Relaxed structures: I-43d Th3P4(110) on P3221 SiO2(01-11)

2 cells of Th3P4(110) on 3 of SiO2(01-11), with [1-1-1] along [1-213]; the film is strained by −2.4% and −3.1% in the plane and +2.9% along its normal. The learned potential PET-MAD placed the film on the substrate, for up to three pairs of terminations. DFT then relaxed up to 6 Å on each side of the interface, with the rest of the substrate held and the rest of the film rigid, and the same atoms of each slab alone.

The interface (108 O, 64 P, 54 Si and 48 Th atoms), relaxed in r2SCAN+rVV10:
274
Lattice="-2.437 6.8404 0 -12.185 -6.8404 0 0 0 60.48" pbc="T T F"
O -13.514 -1.362 7.856
O -8.64 -1.362 7.856
O -3.766 -1.362 7.856
O -10.377 -3.368 8.655
O -7.94 3.472 8.655
O -3.065 3.472 8.655
Si -9.454 -2.025 8.97
Si -4.58 -2.025 8.97
Si -2.143 4.815 8.97
O -12.298 -5.225 9.12
O -9.861 1.616 9.12
O -4.987 1.616 9.12
Si -10.875 -4.575 9.54
Si -8.438 2.265 9.54
Si -3.564 2.265 9.54
O -12.319 0.99 9.668
O -7.445 0.99 9.668
O -2.571 0.99 9.668
O -10.539 -0.976 9.759
O -5.665 -0.976 9.759
Si -10.815 0.562 9.825
Si -5.941 0.562 9.825
Si -1.067 0.562 9.825
O -3.228 5.864 9.759
O -13.479 -2.534 10.328
O -8.605 -2.534 10.328
O -6.168 4.306 10.328
O -11.085 -4.132 11.101
O -8.648 2.708 11.101
O -3.774 2.708 11.101
O -10.47 0.84 11.771
O -5.596 0.84 11.771
O -0.722 0.84 11.771
Si -13.465 -2.137 11.859
Si -8.591 -2.137 11.859
Si -6.154 4.703 11.859
O -12.473 -0.868 12.142
O -7.599 -0.867 12.142
O -2.725 -0.868 12.142
Si -12.012 -4.604 12.293
Si -9.575 2.236 12.293
Si -4.701 2.236 12.293
O -10.006 -1.704 12.494
O -5.132 -1.704 12.494
O -2.695 5.136 12.494
O -13.042 -3.454 12.722
O -8.168 -3.454 12.722
Si -11.025 -0.511 12.713
Si -6.151 -0.511 12.713
Si -1.277 -0.511 12.713
O -5.731 3.386 12.722
O -11.078 -4.918 13.548
O -8.641 1.922 13.548
O -3.767 1.922 13.548
O -11.078 -0.194 14.289
O -6.204 -0.194 14.289
O -1.33 -0.194 14.289
Si -11.053 -4.657 15.144
Si -8.616 2.183 15.144
Si -3.742 2.183 15.144
O -12.947 -1.725 15.292
O -8.073 -1.725 15.292
O -3.199 -1.725 15.292
O -10.093 -3.396 15.464
O -7.656 3.445 15.464
O -2.782 3.444 15.464
Si -12.012 -0.438 15.579
Si -7.138 -0.438 15.579
Si -2.264 -0.438 15.579
O -12.53 -4.321 15.694
O -10.093 2.519 15.694
O -5.219 2.519 15.694
O -12.947 0.849 15.866
O -8.073 0.849 15.866
O -3.199 0.849 15.866
Si -13.49 -3.06 16.015
Si -8.616 -3.06 16.015
Si -6.179 3.78 16.015
O -11.078 -0.683 16.87
O -6.204 -0.683 16.87
O -1.33 -0.683 16.87
O -13.515 -2.799 17.61
O -8.641 -2.799 17.61
O -6.204 4.042 17.61
Si -11.053 -0.421 18.465
Si -6.179 -0.421 18.465
Si -1.305 -0.421 18.465
O -10.51 -4.33 18.614
O -8.073 2.51 18.614
O -3.199 2.51 18.614
O -10.093 0.84 18.786
O -5.219 0.84 18.786
O -0.345 0.84 18.786
Si -9.575 -3.043 18.901
Si -7.138 3.797 18.901
Si -2.264 3.797 18.901
O -12.53 -0.085 19.016
O -7.656 -0.085 19.016
O -2.782 -0.085 19.016
O -10.51 -1.756 19.188
O -5.636 -1.756 19.188
O -3.199 5.085 19.188
Si -11.053 -5.665 19.336
Si -8.616 1.176 19.336
Si -3.742 1.176 19.336
O -8.641 -3.287 20.191
O -6.204 3.553 20.191
O -1.33 3.553 20.191
O -11.078 -5.403 20.932
O -8.641 1.437 20.932
O -3.767 1.437 20.932
O -5.665 -0.081 21.726
Si -13.47 -3.004 21.79
Si -8.611 -3.036 21.785
O -0.818 -0.078 21.846
Si -6.174 3.822 21.798
O -7.672 -1.747 22.006
O -12.483 -1.763 22.14
Si -12.05 -5.66 22.194
Si -4.745 1.168 22.184
O -5.196 5.055 22.172
O -5.222 -2.647 22.314
O -10.44 -0.116 22.274
Si -9.508 1.212 22.277
O -10.078 -2.731 22.376
O -2.749 4.195 22.351
O -8.049 -4.361 22.501
O -12.932 -4.343 22.51
Si -6.199 -1.372 22.528
O -5.655 2.465 22.499
Si -3.717 5.452 22.68
Si -11.036 -1.512 22.818
O -11.165 -5.996 23.494
O -3.884 0.799 23.496
O -8.425 1.126 23.454
O -6.279 -0.946 24.074
O -3.594 5.849 24.254
O -11.171 -1.536 24.45
O -8.223 -2.489 24.94
Si -8.451 1.422 25.044
Si -11.045 -5.667 25.065
Si -3.705 1.121 25.071
O -5.176 4.11 25.128
O -10.043 -4.411 25.18
O -2.631 2.34 25.172
Si -7.206 -1.269 25.354
O -9.964 1.82 25.437
O -7.415 2.612 25.357
Si -4.43 5.481 25.607
Si -8.62 -3.863 25.719
O -12.422 -5.292 25.796
Si -11.997 -1.466 25.824
O -12.982 -0.172 25.816
O -8.105 0.024 25.778
O -5.093 1.549 25.767
O -3.119 -0.185 25.851
Si -5.941 2.939 25.974
O -13.051 -2.748 26.061
Si -1.439 2.52 26.258
O -6.253 -1.644 26.56
O -3.557 5.475 26.991
O -11.295 -1.357 27.275
P -8.79 -3.387 27.856
P -6.089 3.736 27.973
P -2.261 2.242 28.302
Th -13.714 -1.841 28.399
Th -6.231 -2.118 28.655
P -9.692 2.015 28.678
Th -2.434 -0.698 29.023
Th -9.817 -0.828 29.107
P -11.987 -6.37 29.788
P -7.194 0.414 29.766
Th -5.032 2.26 30.084
Th -9.809 -4.619 30.216
P -11.782 -2.484 30.483
P -3.217 4.426 30.723
P -4.365 -2.426 30.843
P -8.106 -2.433 30.944
Th -1.282 2.276 31.535
P -3.453 0.417 31.606
Th -8.614 2.202 31.604
P -10.81 0.325 31.72
Th -13.47 -0.771 32.35
Th -6.143 -0.74 32.372
P -10.844 -4.699 32.973
P -5.931 2.145 32.95
Th -4.926 4.836 33.089
Th -9.813 -2.02 33.16
P -7.138 -3.085 33.887
P -8.354 0.335 33.928
P -1.043 0.335 33.928
P -2.264 3.755 33.887
Th -11.046 1.414 34.706
Th -3.735 1.414 34.706
P -12.04 -1.268 34.888
P -4.729 -1.268 34.888
Th -12.265 -4.142 35.478
Th -7.391 2.698 35.478
P -9.607 -2.974 36.074
P -4.733 3.866 36.074
Th -7.397 -1.152 36.255
Th -2.523 5.688 36.255
P -9.315 1.008 37.029
P -2.004 1.008 37.029
P -10.534 -5.831 37.074
P -5.66 1.009 37.074
Th -11.052 -1.152 37.851
Th -3.741 -1.152 37.851
P -13.265 -2.974 38.034
P -5.954 -2.974 38.034
Th -8.608 -4.147 38.628
Th -3.734 2.694 38.628
P -8.387 -1.269 39.217
P -3.513 5.571 39.217
Th -12.263 -5.427 39.399
Th -7.389 1.413 39.399
P -10.791 -3.085 40.218
P -12.012 0.335 40.177
P -4.701 0.335 40.177
P -5.917 3.756 40.218
Th -13.483 -2.006 40.996
Th -6.172 -2.006 40.996
P -9.603 2.152 41.178
P -2.292 2.152 41.178
Th -9.828 -0.722 41.768
Th -2.517 -0.722 41.768
P -12.044 -6.395 42.364
P -7.17 0.446 42.364
Th -9.834 -4.572 42.545
Th -4.96 2.268 42.545
P -11.752 -2.412 43.319
P -4.441 -2.412 43.319
P -8.097 -2.411 43.364
P -3.223 4.429 43.364
Th -8.615 2.268 44.141
Th -1.304 2.268 44.141
P -10.828 0.446 44.325
P -3.517 0.446 44.325
Th -13.482 -0.727 44.918
Th -6.171 -0.727 44.918
P -10.824 -4.689 45.508
P -5.95 2.151 45.508
Th -9.826 -2.007 45.689
Th -4.952 4.833 45.689
P -7.138 -3.085 46.467
P -8.354 0.335 46.508
P -1.043 0.335 46.508
P -2.264 3.755 46.467
Th -11.049 1.421 47.257
Th -3.738 1.421 47.257
P -12.015 -1.25 47.45
P -4.704 -1.25 47.45
Th -12.25 -4.115 48.073
Th -7.376 2.726 48.073
P -9.643 -2.889 48.615
P -4.769 3.951 48.615
Th -7.371 -1.206 48.789
Th -2.497 5.634 48.789
P -10.515 -5.863 49.545
P -9.277 0.983 49.535
P -5.641 0.977 49.545
P -1.966 0.984 49.535
Th -11.066 -0.986 50.593
Th -3.755 -0.985 50.593
P -13.015 -3.045 50.734
P -5.704 -3.045 50.734
Th -8.515 -4.009 51.001
Th -3.641 2.831 51.001
Th -12.153 -5.631 51.773
P -8.456 -1.315 51.766
Th -7.279 1.209 51.773
P -3.582 5.525 51.766
P -11.971 0.887 52.67
P -4.66 0.887 52.67

The strained slab of I-43d Th3P4(110) alone (64 P and 48 Th atoms), relaxed in r2SCAN+rVV10:
112
Lattice="-2.437 6.8404 0 -12.185 -6.8404 0 0 0 38.4" pbc="T T F"
P -10.763 -2.574 6.717
P -5.889 4.267 6.717
Th -13.393 -2.245 7.576
Th -6.082 -2.245 7.576
P -9.712 2.071 7.666
P -2.401 2.071 7.666
Th -9.752 -0.626 8.396
Th -2.442 -0.626 8.396
P -11.808 -6.52 8.635
P -6.934 0.32 8.635
Th -9.874 -4.423 8.837
Th -5 2.417 8.837
P -11.74 -2.438 9.815
P -8.044 -2.44 9.84
P -4.429 -2.438 9.815
P -3.17 4.4 9.84
Th -8.61 2.218 10.62
Th -1.299 2.218 10.62
P -10.867 0.486 10.801
P -3.556 0.486 10.801
Th -13.48 -0.719 11.325
Th -6.169 -0.719 11.325
P -10.829 -4.688 11.915
P -5.955 2.152 11.915
Th -9.84 -2.017 12.121
Th -4.966 4.823 12.121
P -7.159 -3.091 12.895
P -8.376 0.33 12.935
P -1.065 0.33 12.935
P -2.285 3.749 12.895
Th -11.067 1.408 13.713
Th -3.756 1.408 13.713
P -12.062 -1.273 13.896
P -4.751 -1.274 13.896
Th -12.287 -4.148 14.485
Th -7.413 2.693 14.485
P -9.629 -2.98 15.081
P -4.755 3.86 15.081
Th -7.418 -1.158 15.262
Th -2.544 5.682 15.262
P -9.336 1.002 16.036
P -2.025 1.002 16.036
P -10.555 -5.837 16.082
P -5.681 1.003 16.082
Th -11.073 -1.158 16.858
Th -3.762 -1.158 16.858
P -13.286 -2.98 17.042
P -5.975 -2.98 17.042
Th -8.63 -4.152 17.635
Th -3.756 2.688 17.635
P -8.409 -1.275 18.225
P -3.535 5.566 18.225
Th -12.284 -5.433 18.406
Th -7.41 1.408 18.406
P -10.813 -3.091 19.225
P -12.033 0.329 19.185
P -4.722 0.329 19.185
P -5.939 3.75 19.225
Th -13.504 -2.012 20.003
Th -6.193 -2.012 20.003
P -9.625 2.147 20.186
P -2.314 2.147 20.186
Th -9.85 -0.728 20.775
Th -2.539 -0.728 20.775
P -12.066 -6.4 21.371
P -7.192 0.44 21.371
Th -9.855 -4.578 21.553
Th -4.981 2.262 21.553
P -11.773 -2.418 22.326
P -4.462 -2.418 22.326
P -8.118 -2.417 22.372
P -3.244 4.423 22.372
Th -8.636 2.262 23.148
Th -1.325 2.262 23.148
P -10.849 0.44 23.332
P -3.538 0.44 23.332
Th -13.504 -0.732 23.925
Th -6.193 -0.732 23.925
P -10.846 -4.695 24.515
P -5.972 2.145 24.515
Th -9.847 -2.013 24.696
Th -4.973 4.828 24.696
P -7.159 -3.091 25.475
P -8.376 0.33 25.515
P -1.065 0.33 25.515
P -2.285 3.749 25.475
Th -11.07 1.415 26.264
Th -3.759 1.415 26.264
P -12.037 -1.256 26.458
P -4.726 -1.256 26.458
Th -12.272 -4.12 27.081
Th -7.398 2.72 27.081
P -9.664 -2.895 27.623
P -4.79 3.945 27.623
Th -7.393 -1.212 27.796
Th -2.519 5.629 27.796
P -9.299 0.978 28.542
P -1.988 0.978 28.542
P -10.537 -5.869 28.553
P -5.663 0.971 28.553
Th -11.088 -0.991 29.6
Th -3.777 -0.991 29.6
P -13.036 -3.051 29.742
P -5.725 -3.051 29.742
Th -8.537 -4.015 30.008
Th -3.663 2.826 30.008
Th -12.174 -5.637 30.781
P -8.477 -1.321 30.773
Th -7.3 1.204 30.781
P -3.603 5.519 30.773
P -11.992 0.881 31.677
P -4.681 0.881 31.677
